Relaxed structures from a DFT study of atomic S adsorbed on α-quartz SiO2(0001) with 9.7 geminal silanols per nm²

They can include metastable forms and reference structures, such as a clean host or a free molecule. Learned potentials proposed many of the starting structures, and made any amorphous part.

A slab (H28O84SSi35), relaxed in r2SCAN+rVV10 with the first 56 atoms held:
148
Lattice="12.8783 0 0 -6.4392 11.153 0 0 0 26" pbc="T T F"
O 4.898 0.035 5
H 0.004 0.703 5.009
O 0.299 1.628 5
H 8.283 2.296 5.009
O 8.578 3.221 5
H 3.683 3.89 5.009
O 3.978 4.815 5
H -0.916 5.483 5.009
O -0.621 6.408 5
H 7.363 7.076 5.009
O 7.658 8.001 5
H 2.764 8.669 5.009
O 3.058 9.595 5
H -1.836 10.263 5.009
H 6.634 0.006 5.192
H 2.035 1.599 5.192
H 10.314 3.192 5.192
H 5.714 4.786 5.192
H 1.115 6.379 5.192
H -3.485 7.972 5.192
H 4.794 9.565 5.192
O 7.541 0.274 5.441
O 2.942 1.867 5.441
O -1.658 3.46 5.441
O 6.621 5.053 5.441
O 2.022 6.647 5.441
O -2.578 8.24 5.441
O 5.701 9.833 5.441
Si 4.106 0.968 6.098
Si -0.493 2.562 6.098
Si 7.786 4.155 6.098
Si 3.187 5.748 6.098
Si -1.413 7.341 6.098
Si 6.866 8.935 6.098
Si 2.267 10.528 6.098
O 9.677 0.513 6.697
O 5.077 2.107 6.697
O 0.478 3.7 6.697
O 8.757 5.293 6.697
O 4.157 6.887 6.697
O -0.442 8.48 6.697
O -5.042 10.073 6.697
O -0.869 1.538 7.291
O 7.41 3.131 7.291
O 2.81 4.724 7.291
O -1.789 6.317 7.291
O 6.49 7.911 7.291
O 1.891 9.504 7.291
O -2.709 11.097 7.291
Si 10.744 0.739 7.89
Si 6.144 2.333 7.89
Si 1.545 3.926 7.89
Si -3.054 5.519 7.89
Si 5.224 7.113 7.89
Si 0.625 8.706 7.89
Si -3.974 10.299 7.89
O 6.617 0.913 8.48
O 2.02 2.511 8.497
O 10.324 4.095 8.453
O 5.682 5.691 8.493
O 1.104 7.298 8.513
O -3.508 8.874 8.478
O 4.771 10.469 8.478
O 10.057 1.569 9.089
O 5.465 3.164 9.099
O 0.863 4.767 9.091
O 9.151 6.345 9.1
O 4.54 7.944 9.094
O -0.064 9.551 9.089
O -4.639 11.138 9.1
Si 1.754 1.477 9.709
Si 10.017 3.073 9.662
Si 5.415 4.657 9.707
Si 0.83 6.253 9.717
Si -3.777 7.843 9.693
Si 4.495 9.439 9.691
Si -0.091 11.044 9.701
O 8.554 3.319 10.286
O 4.912 0.132 10.401
O 0.29 1.674 10.37
O 3.962 4.845 10.391
O -0.624 6.466 10.392
O 7.639 8.036 10.351
O 3.046 9.641 10.373
O 7.499 0.127 10.809
O 2.885 1.721 10.843
O -1.74 3.294 10.803
O 6.551 4.902 10.831
O -2.636 8.093 10.81
O 5.644 9.68 10.801
O 1.964 6.456 10.855
Si 7.877 4.222 11.443
Si 4.196 1.059 11.518
Si -0.446 2.61 11.462
Si 3.253 5.753 11.525
Si -1.341 7.415 11.489
Si 6.933 8.98 11.458
Si 2.346 10.588 11.483
O 8.939 5.326 11.946
O -4.859 10.068 11.944
O 9.864 0.521 11.984
O 0.614 3.717 11.963
O -0.278 8.515 11.997
O 5.227 2.156 12.082
O 4.319 6.827 12.069
O 7.501 3.327 12.723
O 3.715 0.195 12.801
O -0.878 1.801 12.791
O 2.775 4.879 12.81
O -1.811 6.602 12.804
O 6.48 8.169 12.773
O 1.89 9.766 12.796
Si 10.757 0.888 13.285
Si 6.23 2.515 13.319
Si 1.442 4.122 13.283
Si -3.069 5.693 13.264
Si 5.268 7.243 13.319
Si 0.64 8.867 13.29
Si -3.993 10.462 13.25
O 6.945 1.229 13.997
H 1.628 1.702 14.037
O -2.328 4.441 13.98
O 6.06 6.044 14.044
O 1.378 7.614 13.995
O 5.094 10.801 13.984
O 1.454 0.3 14.135
O 1.924 2.717 14.052
O -3.353 9.245 14.083
H 0.507 0.046 14.175
H 6.513 0.379 14.21
H 10.141 3.577 14.182
O 0.521 5.045 14.24
H 5.732 5.121 14.213
H 0.939 6.771 14.22
H -3.732 8.348 14.192
H 4.704 9.927 14.195
H 8.878 1.574 14.294
O 9.833 1.771 14.297
O 5.493 3.519 14.344
H -0.432 4.83 14.262
H 7.912 6.374 14.261
O 8.868 6.588 14.251
H 3.41 7.965 14.348
O 4.359 8.174 14.313
H -1.223 9.578 14.336
O -0.272 9.768 14.304
H 4.577 3.304 14.76
S 2.829 3.048 15.585

A slab (H28O84SSi35, net moment 2 μB), relaxed in r2SCAN+rVV10 with the first 56 atoms held:
148
Lattice="12.8783 0 0 -6.4392 11.153 0 0 0 26" pbc="T T F"
O 4.898 0.035 5
H 0.004 0.703 5.009
O 0.299 1.628 5
H 8.283 2.296 5.009
O 8.578 3.221 5
H 3.683 3.89 5.009
O 3.978 4.815 5
H -0.916 5.483 5.009
O -0.621 6.408 5
H 7.363 7.076 5.009
O 7.658 8.001 5
H 2.764 8.669 5.009
O 3.058 9.595 5
H -1.836 10.263 5.009
H 6.634 0.006 5.192
H 2.035 1.599 5.192
H 10.314 3.192 5.192
H 5.714 4.786 5.192
H 1.115 6.379 5.192
H -3.485 7.972 5.192
H 4.794 9.565 5.192
O 7.541 0.274 5.441
O 2.942 1.867 5.441
O -1.658 3.46 5.441
O 6.621 5.053 5.441
O 2.022 6.647 5.441
O -2.578 8.24 5.441
O 5.701 9.833 5.441
Si 4.106 0.968 6.098
Si -0.493 2.562 6.098
Si 7.786 4.155 6.098
Si 3.187 5.748 6.098
Si -1.413 7.341 6.098
Si 6.866 8.935 6.098
Si 2.267 10.528 6.098
O 9.677 0.513 6.697
O 5.077 2.107 6.697
O 0.478 3.7 6.697
O 8.757 5.293 6.697
O 4.157 6.887 6.697
O -0.442 8.48 6.697
O -5.042 10.073 6.697
O -0.869 1.538 7.291
O 7.41 3.131 7.291
O 2.81 4.724 7.291
O -1.789 6.317 7.291
O 6.49 7.911 7.291
O 1.891 9.504 7.291
O -2.709 11.097 7.291
Si 10.744 0.739 7.89
Si 6.144 2.333 7.89
Si 1.545 3.926 7.89
Si -3.054 5.519 7.89
Si 5.224 7.113 7.89
Si 0.625 8.706 7.89
Si -3.974 10.299 7.89
O 6.615 0.913 8.487
O 2.016 2.505 8.485
O 10.296 4.099 8.485
O 5.696 5.693 8.486
O 1.098 7.286 8.486
O -3.494 8.88 8.48
O 4.777 10.473 8.485
O 10.064 1.575 9.095
O 5.466 3.168 9.095
O 0.865 4.76 9.094
O 9.148 6.354 9.096
O 4.546 7.948 9.096
O -0.054 9.54 9.095
O -4.652 11.132 9.097
Si 1.746 1.474 9.699
Si 10.026 3.069 9.7
Si 5.426 4.662 9.7
Si 0.825 6.254 9.699
Si -3.768 7.85 9.694
Si 4.506 9.442 9.699
Si -0.096 11.034 9.7
O 4.891 0.086 10.376
O 0.294 1.68 10.376
O 8.577 3.283 10.38
O 3.973 4.87 10.376
O -0.628 6.463 10.372
O 7.655 8.066 10.358
O 3.053 9.65 10.374
O 7.486 0.118 10.819
O 2.888 1.711 10.818
O -1.709 3.304 10.819
O 6.568 4.9 10.82
O 1.965 6.487 10.821
O -2.63 8.087 10.819
O 5.648 9.681 10.819
Si 4.184 1.028 11.486
Si -0.412 2.622 11.485
Si 7.866 4.222 11.49
Si 3.264 5.808 11.487
Si -1.332 7.404 11.484
Si 6.947 8.993 11.477
Si 2.346 10.591 11.484
O 9.854 0.534 11.987
O 5.256 2.121 11.989
O 0.658 3.715 11.99
O 8.927 5.321 12.002
O 4.326 6.905 11.996
O -0.26 8.496 11.987
O -4.865 10.085 11.996
O 3.731 0.202 12.799
O -0.862 1.793 12.799
O 7.415 3.387 12.799
O 2.818 4.976 12.799
O -1.78 6.574 12.796
O 6.502 8.141 12.772
O 1.899 9.762 12.798
Si 10.764 0.89 13.281
Si 6.167 2.479 13.283
Si 1.567 4.073 13.285
Si -3.03 5.673 13.29
Si 5.253 7.253 13.282
Si 0.65 8.854 13.282
Si -3.953 10.444 13.288
O 6.91 1.229 13.994
O 2.306 2.823 13.999
O -2.285 4.417 13.989
O 5.975 6 14.001
O 1.393 7.606 13.994
O -3.197 9.204 14.002
O 5.064 10.79 13.991
H 0.597 0.01 14.245
H 6.501 0.361 14.183
H 1.896 1.958 14.192
H 10.181 3.553 14.185
H 5.566 5.13 14.18
H 0.984 6.738 14.184
H -3.622 8.352 14.228
H 4.656 9.916 14.159
O 1.553 0.186 14.296
H 8.888 1.591 14.287
O 9.842 1.786 14.292
H 4.286 3.175 14.285
O 5.24 3.373 14.292
H -0.312 4.779 14.283
O 0.643 4.973 14.291
H 7.987 6.404 14.321
O 8.945 6.568 14.316
H 3.379 7.972 14.284
O 4.334 8.166 14.289
H -1.229 9.555 14.283
O -0.275 9.751 14.29
S 6.803 8.861 16.239
